Relaxed structures: Pnma CoB(001) on Fm-3m Cu(111)

3 cells of CoB(001) on 8 of Cu(111), with [100] along [10-1]; the film is strained by −1.1% and −4.2% in the plane and +2.6% along its normal. The learned potential PET-MAD placed the film on the substrate, for up to three pairs of terminations. DFT then relaxed up to 6 Å on each side of the interface, with the rest of the substrate held and the rest of the film rigid, and the same atoms of each slab alone.

The interface (36 B, 36 Co and 48 Cu atoms), relaxed in r2SCAN+rVV10:
120
Lattice="5.0479 0 0 0 8.7432 0 0 0 35.84" pbc="T T F"
Cu 1.262 0.724 6.559
Cu 3.787 0.724 6.559
Cu 0.001 2.909 6.559
Cu 2.525 2.909 6.559
Cu 1.262 5.095 6.559
Cu 3.787 5.095 6.559
Cu 0.001 7.281 6.559
Cu 2.525 7.281 6.559
Cu 0 1.452 8.587
Cu 2.524 1.452 8.587
Cu 1.262 3.638 8.587
Cu 3.786 3.638 8.587
Cu 0 5.824 8.587
Cu 2.524 5.824 8.587
Cu 1.262 8.009 8.587
Cu 3.786 8.009 8.587
Cu 0.005 0.002 10.619
Cu 2.529 0.002 10.619
Cu 1.267 2.188 10.619
Cu 3.791 2.188 10.619
Cu 0.005 4.374 10.619
Cu 2.529 4.374 10.619
Cu 1.267 6.559 10.619
Cu 3.791 6.559 10.619
Cu 1.274 0.726 12.649
Cu 3.8 0.744 12.656
Cu 0.009 2.921 12.671
Cu 2.525 2.945 12.66
Cu 1.255 5.111 12.686
Cu 3.793 5.115 12.683
Cu 2.523 7.295 12.669
Cu 5.041 7.281 12.671
Cu 2.523 1.501 14.649
Cu 0.068 1.434 14.707
Cu 3.816 3.657 14.712
Cu 2.52 5.846 14.715
Cu 1.212 7.972 14.704
Cu 3.783 8.056 14.697
Cu 1.243 3.658 14.756
Cu 5.046 5.8 14.807
Cu 2.378 0.083 16.594
Cu 3.861 2.128 16.608
Cu 2.565 4.386 16.682
Cu 3.803 6.711 16.71
Cu 5.045 0.032 16.887
Cu 1.284 2.295 16.872
Cu 1.261 6.491 16.871
Cu 4.965 4.367 17.354
B 1.808 1.283 18.615
B 1.7 4.267 18.619
Co 3.13 2.841 18.664
Co 3.131 5.7 18.69
B 1.842 7.24 18.686
Co 3.305 8.631 18.67
Co 0.705 2.755 19.444
Co 0.712 5.784 19.458
Co 0.743 8.636 19.513
B 4.292 1.353 19.582
B 4.31 4.268 19.551
B 4.293 7.179 19.592
B 3.966 2.816 20.544
Co 2.484 1.347 20.59
Co 2.455 4.262 20.594
B 3.969 5.716 20.557
Co 2.492 7.19 20.612
B 4 8.64 20.59
Co 4.996 1.368 21.542
B 1.418 2.804 21.541
Co 5.002 4.265 21.515
B 1.419 5.728 21.546
Co 4.997 7.17 21.549
B 1.409 8.641 21.553
B 1.755 1.353 22.544
B 1.753 4.266 22.54
B 1.756 7.183 22.549
Co 3.223 2.811 22.561
Co 3.224 5.716 22.563
Co 3.225 8.64 22.567
B 4.287 1.351 23.531
Co 0.694 2.814 23.521
B 4.287 4.265 23.531
Co 0.694 5.728 23.521
B 4.287 7.18 23.531
Co 0.694 8.643 23.521
Co 2.494 1.344 24.545
B 3.949 2.806 24.537
Co 2.494 4.259 24.545
B 3.949 5.721 24.537
Co 2.494 7.173 24.545
B 3.949 8.635 24.537
Co 5.013 1.35 25.502
B 1.422 2.805 25.517
Co 5.013 4.264 25.502
B 1.422 5.72 25.517
Co 5.013 7.179 25.502
B 1.422 8.634 25.517
B 1.775 1.348 26.506
Co 3.221 2.805 26.508
B 1.775 4.262 26.506
Co 3.221 5.719 26.508
B 1.775 7.177 26.506
Co 3.221 8.634 26.508
Co 0.689 2.805 27.438
Co 0.689 5.72 27.438
Co 0.689 8.634 27.438
B 4.262 1.348 27.517
B 4.262 4.263 27.517
B 4.262 7.177 27.517
B 3.923 2.805 28.531
B 3.923 5.719 28.531
B 3.923 8.634 28.531
Co 2.476 1.348 28.563
Co 2.476 4.263 28.563
Co 2.476 7.177 28.563
Co 0.078 1.346 29.345
Co 0.078 4.26 29.345
Co 0.078 7.175 29.345
B 1.429 2.804 29.353
B 1.429 5.719 29.353
B 1.429 8.633 29.353

The strained slab of Pnma CoB(001) alone (36 B and 36 Co atoms), relaxed in r2SCAN+rVV10:
72
Lattice="5.0479 0 0 0 8.7432 0 0 0 24" pbc="T T F"
Co 3.121 2.811 6.646
Co 3.121 5.726 6.646
Co 3.121 8.64 6.646
B 1.758 1.354 6.696
B 1.758 4.269 6.696
B 1.758 7.183 6.696
B 4.331 1.354 7.463
Co 0.737 2.811 7.484
B 4.331 4.269 7.463
Co 0.737 5.726 7.484
B 4.331 7.183 7.463
Co 0.737 8.64 7.484
B 3.98 2.811 8.492
B 3.98 5.726 8.492
B 3.98 8.64 8.492
Co 2.51 1.354 8.585
Co 2.51 4.268 8.585
Co 2.51 7.183 8.585
Co 4.997 1.355 9.488
B 1.418 2.812 9.524
Co 4.997 4.269 9.488
B 1.418 5.726 9.524
Co 4.997 7.184 9.488
B 1.418 8.64 9.524
B 1.76 1.355 10.512
Co 3.23 2.81 10.535
B 1.76 4.269 10.512
Co 3.23 5.724 10.535
B 1.76 7.183 10.512
Co 3.23 8.638 10.535
B 4.29 1.353 11.496
Co 0.697 2.816 11.487
B 4.29 4.267 11.496
Co 0.697 5.73 11.487
B 4.29 7.181 11.496
Co 0.697 8.644 11.487
Co 2.498 1.346 12.51
B 3.952 2.808 12.502
Co 2.498 4.261 12.51
B 3.952 5.722 12.502
Co 2.498 7.175 12.51
B 3.952 8.637 12.502
Co 5.017 1.352 13.467
B 1.425 2.807 13.483
Co 5.017 4.266 13.467
B 1.425 5.721 13.483
Co 5.017 7.181 13.467
B 1.425 8.636 13.483
B 1.778 1.35 14.471
Co 3.224 2.807 14.474
B 1.778 4.264 14.471
Co 3.224 5.721 14.474
B 1.778 7.178 14.471
Co 3.224 8.636 14.474
Co 0.693 2.807 15.403
Co 0.693 5.721 15.403
Co 0.693 8.636 15.403
B 4.265 1.35 15.482
B 4.265 4.264 15.482
B 4.265 7.179 15.482
Co 2.479 1.35 16.528
B 3.926 2.807 16.496
Co 2.479 4.265 16.528
B 3.926 5.721 16.496
Co 2.479 7.179 16.528
B 3.926 8.635 16.496
Co 0.081 1.348 17.31
B 1.432 2.806 17.319
Co 0.081 4.262 17.31
B 1.432 5.72 17.319
Co 0.081 7.177 17.31
B 1.432 8.635 17.319

The interface (36 B, 36 Co and 48 Cu atoms), relaxed in r2SCAN+rVV10:
120
Lattice="5.0479 0 0 0 8.7432 0 0 0 35.84" pbc="T T F"
Cu 1.262 0.724 6.525
Cu 3.787 0.724 6.525
Cu 0.001 2.909 6.525
Cu 2.525 2.909 6.525
Cu 1.262 5.095 6.525
Cu 3.787 5.095 6.525
Cu 0.001 7.281 6.525
Cu 2.525 7.281 6.525
Cu 0 1.452 8.553
Cu 2.524 1.452 8.553
Cu 1.262 3.638 8.553
Cu 3.786 3.638 8.553
Cu 0 5.824 8.553
Cu 2.524 5.824 8.553
Cu 1.262 8.009 8.553
Cu 3.786 8.009 8.553
Cu 0.005 0.002 10.585
Cu 2.529 0.002 10.585
Cu 1.267 2.188 10.585
Cu 3.791 2.188 10.585
Cu 0.005 4.374 10.585
Cu 2.529 4.374 10.585
Cu 1.267 6.559 10.585
Cu 3.791 6.559 10.585
Cu 1.265 0.742 12.626
Cu 3.81 0.752 12.621
Cu 2.539 2.957 12.635
Cu 0.011 7.273 12.61
Cu 2.529 7.288 12.618
Cu 0.026 2.923 12.672
Cu 1.268 5.101 12.668
Cu 3.801 5.113 12.654
Cu 2.537 1.507 14.595
Cu 1.226 7.999 14.629
Cu 3.832 8.013 14.603
Cu 3.846 3.66 14.712
Cu 2.53 5.854 14.705
Cu 0.03 1.424 14.758
Cu 1.294 3.636 14.788
Cu 0.026 5.812 14.757
Cu 2.527 0.029 16.431
Cu 3.767 2.191 16.678
Cu 2.664 4.471 16.726
Cu 3.818 6.686 16.687
Cu 1.236 6.729 16.809
Cu 1.246 2.13 16.85
Cu 0.19 4.421 16.96
Cu 5.044 0.086 17.412
B 3.851 4.518 18.586
B 3.818 7.436 18.634
Co 2.465 0.189 18.667
B 3.856 1.608 18.656
Co 2.505 3.055 18.677
Co 2.5 5.956 18.678
Co 0.608 1.628 19.537
Co 0.604 4.527 19.541
Co 0.602 7.399 19.534
B 4.258 0.144 19.566
B 4.264 3.076 19.569
B 4.254 5.967 19.563
B 1.657 0.149 20.576
Co 3.1 1.603 20.607
B 1.665 3.065 20.575
Co 3.1 4.516 20.597
B 1.668 5.975 20.576
Co 3.099 7.444 20.588
Co 4.911 0.147 21.563
B 1.3 1.609 21.57
Co 4.909 3.067 21.572
B 1.306 4.521 21.575
Co 4.905 5.974 21.571
B 1.3 7.431 21.564
Co 2.38 0.147 22.547
Co 2.377 5.982 22.548
B 3.844 1.605 22.562
Co 2.377 3.061 22.55
B 3.84 4.519 22.562
B 3.843 7.433 22.56
B 4.185 0.145 23.555
Co 0.593 1.608 23.564
B 4.185 3.06 23.555
Co 0.593 4.523 23.564
B 4.185 5.974 23.555
Co 0.593 7.437 23.564
B 1.662 0.145 24.539
Co 3.116 1.608 24.529
B 1.662 3.059 24.539
Co 3.116 4.522 24.529
B 1.662 5.974 24.539
Co 3.116 7.437 24.529
Co 4.92 0.148 25.514
B 1.319 1.604 25.533
Co 4.92 3.063 25.514
B 1.319 4.518 25.533
Co 4.92 5.977 25.514
B 1.319 7.433 25.533
Co 2.393 0.147 26.506
B 3.82 1.605 26.506
Co 2.393 3.062 26.506
B 3.82 4.52 26.506
Co 2.393 5.976 26.506
B 3.82 7.434 26.506
B 4.2 0.148 27.495
Co 0.55 1.605 27.468
B 4.2 3.062 27.495
Co 0.55 4.519 27.468
B 4.2 5.977 27.495
Co 0.55 7.434 27.468
Co 3.091 1.604 28.473
Co 3.091 4.519 28.473
Co 3.091 7.433 28.473
B 1.782 0.147 28.702
B 1.782 3.062 28.702
B 1.782 5.976 28.702
Co 5 0.147 29.373
B 1.24 1.605 29.4
Co 5 3.061 29.373
B 1.24 4.52 29.4
Co 5 5.975 29.373
B 1.24 7.434 29.4

The strained slab of Pnma CoB(001) alone (36 B and 36 Co atoms), relaxed in r2SCAN+rVV10:
72
Lattice="5.0479 0 0 0 8.7432 0 0 0 24" pbc="T T F"
B 3.859 1.608 6.608
B 3.859 4.522 6.608
B 3.859 7.437 6.608
Co 2.542 0.151 6.668
Co 2.542 3.065 6.668
Co 2.542 5.98 6.668
B 4.386 0.151 7.321
B 4.386 3.065 7.321
B 4.387 5.98 7.321
Co 0.656 1.608 7.517
Co 0.657 4.522 7.517
Co 0.657 7.437 7.517
B 1.702 0.151 8.544
B 1.702 3.065 8.544
B 1.701 5.98 8.544
Co 3.085 1.608 8.55
Co 3.085 4.522 8.55
Co 3.085 7.437 8.55
Co 4.922 0.151 9.517
B 1.3 1.608 9.535
Co 4.922 3.065 9.517
B 1.3 4.523 9.535
Co 4.922 5.98 9.517
B 1.3 7.437 9.535
Co 2.405 0.151 10.511
B 3.863 1.607 10.515
Co 2.405 3.066 10.511
B 3.863 4.521 10.515
Co 2.405 5.98 10.511
B 3.863 7.436 10.515
B 4.209 0.148 11.51
Co 0.617 1.611 11.519
B 4.209 3.062 11.51
Co 0.617 4.525 11.519
B 4.209 5.977 11.51
Co 0.617 7.44 11.519
B 1.686 0.148 12.494
Co 3.14 1.611 12.484
B 1.686 3.062 12.494
Co 3.14 4.525 12.484
B 1.686 5.976 12.494
Co 3.14 7.439 12.484
Co 4.944 0.151 13.468
B 1.343 1.606 13.488
Co 4.944 3.065 13.468
B 1.343 4.521 13.488
Co 4.944 5.98 13.468
B 1.343 7.435 13.488
Co 2.417 0.15 14.461
B 3.844 1.608 14.461
Co 2.417 3.064 14.461
B 3.844 4.522 14.461
Co 2.417 5.979 14.461
B 3.844 7.437 14.461
B 4.224 0.15 15.45
Co 0.574 1.608 15.422
B 4.224 3.065 15.45
Co 0.574 4.522 15.422
B 4.224 5.979 15.45
Co 0.574 7.436 15.422
Co 3.115 1.607 16.428
Co 3.115 4.521 16.428
Co 3.115 7.436 16.428
B 1.806 0.15 16.657
B 1.806 3.064 16.657
B 1.806 5.979 16.657
Co 5.024 0.149 17.328
Co 5.024 3.064 17.328
Co 5.024 5.978 17.328
B 1.264 1.608 17.355
B 1.264 4.522 17.355
B 1.264 7.437 17.355
